Relaxed crystal structures

Mo2SeS3 (P3m1), relaxed in r2SCAN+rVV10:
{"group": "P3m1", "cell": {"a": 3.205, "c": 12.595}, "sites": [["Mo", "1a", 0, 0, 0], ["Mo", "1b", "1/3", "2/3", 0.4899], ["Se", "1a", 0, 0, 0.6252], ["S", "1a", 0, 0, 0.3682], ["S", "1b", "1/3", "2/3", 0.1228], ["S", "1b", "1/3", "2/3", 0.8773]]}

Mo2Te3Se (P3m1), relaxed in r2SCAN+rVV10:
{"group": "P3m1", "cell": {"a": 3.481, "c": 13.903}, "sites": [["Mo", "1a", 0, 0, 0], ["Mo", "1b", "1/3", "2/3", 0.4844], ["Te", "1a", 0, 0, 0.3535], ["Te", "1a", 0, 0, 0.6149], ["Te", "1b", "1/3", "2/3", 0.8683], ["Se", "1b", "1/3", "2/3", 0.114]]}
